Relaxed point defects in Ca4Ba3BrClH12 (P-6)

Each is one defect in a periodic cell, named by the atoms that it adds and removes. Nearby atoms may have rearranged, and its site needn't be the most stable one. Unless it was free, the lattice is the bulk crystal's, which may come from another functional.

Na in place of one Ca atom (Ba9Br3Ca11Cl3H36Na, charge -1), loosely relaxed in r2SCAN:
63
Lattice="9.8715 0 0 4.9357 8.549 0 0 0 12.2191" pbc="T T T"
Br 9.866 5.69 0
Cl 4.943 2.853 1.894
Ba 9.135 3.103 2.035
H 11.777 3.682 1.998
H 7.187 5.065 2
Ba 12.476 6.357 2.037
Ba 7.99 7.639 2.038
H 10.665 8.351 2.001
H 8.216 0.782 2.641
H 1.511 1.043 2.641
H 5.082 6.712 2.63
Br 9.869 5.693 3.976
H 3.954 0.733 4.064
Ca 6.318 0.921 4.069
Ca 2.58 2.612 4.062
H 7.272 3.056 4.053
H 3.591 4.763 4.057
Ca 5.919 5.006 4.064
H 10.182 2.295 4.18
H 6.762 7.134 4.177
H 12.663 7.664 4.177
Ca 4.935 8.548 4.203
H 8.34 0.791 6.121
H 1.434 0.915 6.123
Cl 4.951 2.864 6.134
Ba 8.99 3.333 6.099
H 11.701 3.583 6.109
H 7.133 5.18 6.108
Ba 12.353 6.124 6.096
H 5.003 6.848 6.122
Ba 8.252 7.649 6.1
H 10.782 8.329 6.11
Ca 0.001 0.002 7.998
H 10.182 2.291 8.045
H 6.755 7.135 8.048
H 12.668 7.673 8.047
Ca 6.321 0.928 8.132
Ca 2.579 2.604 8.134
Ca 5.914 5.01 8.134
H 3.944 0.722 8.154
H 7.285 3.054 8.163
H 3.588 4.776 8.16
Br 9.869 5.694 8.195
H 8.287 0.768 9.671
H 1.466 0.989 9.658
H 5.057 6.79 9.678
Ba 9.12 3.172 10.154
H 11.768 3.669 10.187
H 7.175 5.08 10.187
Ba 12.425 6.315 10.154
Ba 8.054 7.619 10.151
H 10.68 8.35 10.186
Cl 4.944 2.851 10.282
Na 14.805 8.546 11.66
H 3.687 0.736 12.198
Ca 6.074 0.917 12.211
H 10.407 2.107 12.19
Ca 2.699 2.826 12.211
H 7.394 2.822 12.198
Ca 6.048 4.807 12.212
H 3.734 4.984 12.195
H 6.501 7.041 12.193
H 12.714 7.951 12.192
